Relaxed structures: amorphous Ca0.6Zr0.4O1.4 on GaN

The learned potential PET-MAD made the insulator by melting and quenching. DFT then relaxed each cell, the stacks only partly.

A periodic stack with two interfaces, and hydrogen caps where the channel is cut (Ca27Ga120H18N120O72Zr18), relaxed in r2SCAN:
375
Lattice="9.5674 5.5237 0 -9.5674 5.5237 0 0 0 48.2131" pbc="T T T"
Ga 1.58 2.741 0.015
Ga -4.798 2.779 0.017
Ga -3.184 5.517 0.027
Ga 3.221 5.541 0.035
Ga 6.402 5.545 0.336
Ga -6.343 5.537 0.412
N -0.006 1.826 0.631
N -3.188 1.874 0.65
N 3.231 1.878 0.624
N -7.968 4.603 0.613
N -1.576 4.59 0.631
N 1.618 4.608 0.638
N -3.194 7.387 0.624
N 0.001 7.382 0.584
N -1.549 10.142 0.578
N -4.773 4.585 0.736
N 4.799 4.621 0.676
N 3.187 7.369 0.663
Ga -0.004 7.364 2.543
Ga -0.009 1.837 2.556
Ga -3.183 1.867 2.613
Ga 3.197 1.876 2.611
Ga -1.586 4.598 2.568
Ga 1.591 4.609 2.58
Ga 4.77 4.595 2.626
Ga -3.188 7.373 2.551
Ga 3.183 7.367 2.588
Ga -1.566 10.113 2.578
Ga 1.57 10.112 2.597
Ga -4.763 4.592 2.662
N 0 0 3.237
N -4.784 2.762 3.237
N -1.595 2.762 3.237
N 1.595 2.762 3.237
N 4.784 2.762 3.237
N -6.378 5.524 3.237
N -3.189 5.524 3.237
N 0 5.524 3.237
N 3.189 5.524 3.237
N 6.378 5.524 3.237
N -1.595 8.286 3.237
N 1.595 8.286 3.237
Ga 0 0 5.194
Ga -4.784 2.762 5.194
Ga -1.595 2.762 5.194
Ga 1.595 2.762 5.194
Ga 4.784 2.762 5.194
Ga -6.378 5.524 5.194
Ga -3.189 5.524 5.194
Ga 0 5.524 5.194
Ga 3.189 5.524 5.194
Ga 6.378 5.524 5.194
Ga -1.595 8.286 5.194
Ga 1.595 8.286 5.194
N -3.189 1.841 5.835
N 0 1.841 5.835
N 3.189 1.841 5.835
N -7.973 4.603 5.835
N -4.784 4.603 5.835
N -1.595 4.603 5.835
N 1.595 4.603 5.835
N 4.784 4.603 5.835
N 7.973 4.603 5.835
N -3.189 7.365 5.835
N 0 7.365 5.835
N 3.189 7.365 5.835
Ga -3.189 1.841 7.792
Ga 0 1.841 7.792
Ga 3.189 1.841 7.792
Ga -7.973 4.603 7.792
Ga -4.784 4.603 7.792
Ga -1.595 4.603 7.792
Ga 1.595 4.603 7.792
Ga 4.784 4.603 7.792
Ga 7.973 4.603 7.792
Ga -3.189 7.365 7.792
Ga 0 7.365 7.792
Ga 3.189 7.365 7.792
N 0 0 8.432
N -4.784 2.762 8.432
N -1.595 2.762 8.432
N 1.595 2.762 8.432
N 4.784 2.762 8.432
N -6.378 5.524 8.432
N -3.189 5.524 8.432
N 0 5.524 8.432
N 3.189 5.524 8.432
N 6.378 5.524 8.432
N -1.595 8.286 8.432
N 1.595 8.286 8.432
Ga 0 0 10.389
Ga -4.784 2.762 10.389
Ga -1.595 2.762 10.389
Ga 1.595 2.762 10.389
Ga 4.784 2.762 10.389
Ga -6.378 5.524 10.389
Ga -3.189 5.524 10.389
Ga 0 5.524 10.389
Ga 3.189 5.524 10.389
Ga 6.378 5.524 10.389
Ga -1.595 8.286 10.389
Ga 1.595 8.286 10.389
N -3.189 1.841 11.029
N 0 1.841 11.029
N 3.189 1.841 11.029
N -7.973 4.603 11.029
N -4.784 4.603 11.029
N -1.595 4.603 11.029
N 1.595 4.603 11.029
N 4.784 4.603 11.029
N 7.973 4.603 11.029
N -3.189 7.365 11.029
N 0 7.365 11.029
N 3.189 7.365 11.029
H -3.189 1.841 12.049
H 0 1.841 12.049
H 3.189 1.841 12.049
H -7.973 4.603 12.049
H -1.595 4.603 12.049
H 4.784 4.603 12.049
H -3.189 7.365 12.049
H 0 7.365 12.049
H 3.189 7.365 12.049
H -3.189 1.841 16.009
H 0 1.841 16.009
H 3.189 1.841 16.009
H -7.973 4.603 16.009
H -1.595 4.603 16.009
H 4.784 4.603 16.009
H -3.189 7.365 16.009
H 0 7.365 16.009
H 3.189 7.365 16.009
N -3.189 1.841 17.029
N 0 1.841 17.029
N 3.189 1.841 17.029
N -7.973 4.603 17.029
N -4.784 4.603 17.029
N -1.595 4.603 17.029
N 1.595 4.603 17.029
N 4.784 4.603 17.029
N 7.973 4.603 17.029
N -3.189 7.365 17.029
N 0 7.365 17.029
N 3.189 7.365 17.029
Ga 0 0 17.669
Ga -4.784 2.762 17.669
Ga -1.595 2.762 17.669
Ga 1.595 2.762 17.669
Ga 4.784 2.762 17.669
Ga -6.378 5.524 17.669
Ga -3.189 5.524 17.669
Ga 0 5.524 17.669
Ga 3.189 5.524 17.669
Ga 6.378 5.524 17.669
Ga -1.595 8.286 17.669
Ga 1.595 8.286 17.669
N 0 0 19.626
N -4.784 2.762 19.626
N -1.595 2.762 19.626
N 1.595 2.762 19.626
N 4.784 2.762 19.626
N -6.378 5.524 19.626
N -3.189 5.524 19.626
N 0 5.524 19.626
N 3.189 5.524 19.626
N 6.378 5.524 19.626
N -1.595 8.286 19.626
N 1.595 8.286 19.626
Ga -3.189 1.841 20.266
Ga 0 1.841 20.266
Ga 3.189 1.841 20.266
Ga -7.973 4.603 20.266
Ga -4.784 4.603 20.266
Ga -1.595 4.603 20.266
Ga 1.595 4.603 20.266
Ga 4.784 4.603 20.266
Ga 7.973 4.603 20.266
Ga -3.189 7.365 20.266
Ga 0 7.365 20.266
Ga 3.189 7.365 20.266
N -3.189 1.841 22.223
N 0 1.841 22.223
N 3.189 1.841 22.223
N -7.973 4.603 22.223
N -4.784 4.603 22.223
N -1.595 4.603 22.223
N 1.595 4.603 22.223
N 4.784 4.603 22.223
N 7.973 4.603 22.223
N -3.189 7.365 22.223
N 0 7.365 22.223
N 3.189 7.365 22.223
Ga 0 0 22.863
Ga -4.784 2.762 22.863
Ga -1.595 2.762 22.863
Ga 1.595 2.762 22.863
Ga 4.784 2.762 22.863
Ga -6.378 5.524 22.863
Ga -3.189 5.524 22.863
Ga 0 5.524 22.863
Ga 3.189 5.524 22.863
Ga 6.378 5.524 22.863
Ga -1.595 8.286 22.863
Ga 1.595 8.286 22.863
N 0 0 24.82
N -4.784 2.762 24.82
N -1.595 2.762 24.82
N 1.595 2.762 24.82
N 4.784 2.762 24.82
N -6.378 5.524 24.82
N -3.189 5.524 24.82
N 0 5.524 24.82
N 3.189 5.524 24.82
N 6.378 5.524 24.82
N -1.595 8.286 24.82
N 1.595 8.286 24.82
Ga 4.748 4.603 25.436
Ga 7.987 4.621 25.411
Ga -3.212 7.342 25.414
Ga 0.03 7.35 25.436
Ga 0.006 1.844 25.526
Ga -3.198 1.869 25.455
Ga -7.971 4.612 25.509
Ga -4.791 4.601 25.498
Ga -1.598 4.592 25.468
Ga 1.597 4.602 25.479
Ga -6.368 7.364 25.487
Ga 3.194 7.367 25.511
N -1.613 4.541 27.39
N -4.794 4.601 27.434
N 1.58 4.619 27.401
N 4.699 4.647 27.383
N 7.947 4.597 27.421
N -3.179 7.308 27.356
N 0.018 7.35 27.41
N -6.275 7.395 27.42
N 6.33 7.359 27.414
N 0.02 1.832 27.48
N -7.988 4.64 27.464
N 3.176 7.391 27.456
Ga -1.603 8.242 27.675
Ga 6.314 5.514 27.763
Ga -0.046 5.453 28.03
Ga -1.629 2.717 28.139
Ga 1.68 2.779 28.079
Ga 4.893 2.828 28.081
Ga -3.171 5.469 28.066
Ga -6.366 5.57 28.101
Ga 1.601 8.33 28.104
Ga -0.012 0.012 28.225
Ga -4.814 2.779 28.178
Ga 3.115 5.557 28.161
O 5.591 3.301 29.71
O 1.983 2.803 29.839
O -1.812 2.448 29.9
O -3.089 5.448 29.881
O -0.185 5.499 29.857
O -6.314 5.615 29.943
O 1.422 8.283 29.939
O -4.762 2.934 29.996
O 2.855 5.72 29.971
O -0.284 10.803 30.001
Zr 1.263 6.517 30.838
Ca -2.03 9.345 30.803
Ca 0.157 2.339 30.876
Ca 3.858 2.542 31.033
Zr -4.777 4.773 31.053
Ca -8.054 4.69 31.293
Ca 6.286 7.391 31.46
Zr -1.754 5.385 31.554
O -0.941 7.381 31.632
O -4.334 6.532 32.031
O -0.424 4.071 32.158
O -3.221 4.037 32.271
O 6.828 5.263 32.279
O 1.037 1.146 32.58
O -6.063 4.245 32.573
O 1.371 6.562 32.822
O 3.429 3.277 33.202
O 0.83 9.309 33.417
Ca 8.586 5.521 33.715
O -1.763 5.877 33.711
Zr -0.381 7.498 33.691
Ca 5.668 3.892 33.854
Zr 2.072 1.985 34.033
Ca -4.091 5.555 34.005
Ca 2.638 5.308 34.131
Ca -1.053 3.701 34.231
O -1.726 8.876 34.322
Zr 2.639 9.409 34.379
O -2.675 1.917 34.506
O -6.373 6.02 34.832
O 1.277 3.696 34.947
O 3.13 7.524 34.972
O 0.396 1.215 35.249
O 4.651 5.381 35.31
O -4.777 3.912 35.549
Zr 5.263 7.429 35.568
O -0.165 7.197 35.735
O -3.79 8.54 35.965
O 1.655 9.713 36.223
Zr -1.875 8.183 36.459
Zr -9.229 5.644 36.829
Ca 1.835 7.43 36.997
O -1.387 10.117 37.004
Ca 1.434 3.374 37.144
Ca -5.97 5.288 37.085
Zr 4.614 4.331 37.169
O 5.693 6.79 37.505
O 3.666 2.655 37.659
O 2.782 5.257 37.787
O -0.787 1.595 37.861
O -2.446 6.898 37.853
O -7.874 5.96 38.347
Zr 7.302 5.929 38.537
O 3.161 9.017 38.486
O 5.977 4.241 38.723
O 0.53 7.962 38.76
O 0.331 4.212 38.886
Ca -4.157 7.533 39.23
Ca -0.842 6.328 39.38
Zr 1.425 9.58 39.422
Ca 4.591 7.606 39.554
O -0.522 10.617 39.743
Ca 0.418 1.871 39.785
Zr 2.024 4.835 39.91
O 6.759 6.678 40.363
O 3.475 6.032 40.615
O 2.152 3.044 40.727
O -2.404 7.493 40.767
O 0.723 5.831 41.13
Ca -2.058 9.75 41.135
O -4.996 6.26 41.2
O 2.12 9.378 41.238
O -4.695 2.961 41.678
Ca 2.356 7.226 42.093
Zr -5.792 4.688 42.37
Zr -3.317 6.762 42.407
Zr 6.371 7.208 42.411
Ca 3.044 2.447 42.658
Ca -0.321 4.755 42.784
O 7.156 5.407 42.952
O -1.832 2.888 43.178
O -4.164 8.309 43.293
O -7.043 5.97 43.387
O -4.168 5.232 43.561
O -1.631 6.504 43.577
O 1.238 3.497 43.844
O 3.032 8.822 43.861
O 5.05 6.754 44.042
O 1.831 6.251 44.186
Ca 5.851 4.633 44.614
Ca -0.166 1.833 44.924
Ca -3.232 3.682 45.097
Ca -0.08 7.389 45.11
Zr 3.415 7.346 45.156
Ca -7.373 4.879 45.279
Ca -3.417 7.106 45.339
Zr 1.706 4.54 45.474
O -9.253 5.567 46.235
O -1.683 2.584 46.313
O 4.911 3.15 46.296
O 0.15 5.445 46.341
O -1.703 8.272 46.276
O 1.771 8.29 46.305
O 1.573 2.77 46.419
O 3.297 5.559 46.383
O 4.639 8.327 46.428
O -3.485 5.346 46.502
Ga 0.035 0.038 48.017
Ga -1.574 2.763 48.091
Ga 4.826 2.82 48.06
Ga -1.615 8.287 48.076
Ga 1.615 8.271 48.135
Ga -0.004 5.517 48.193
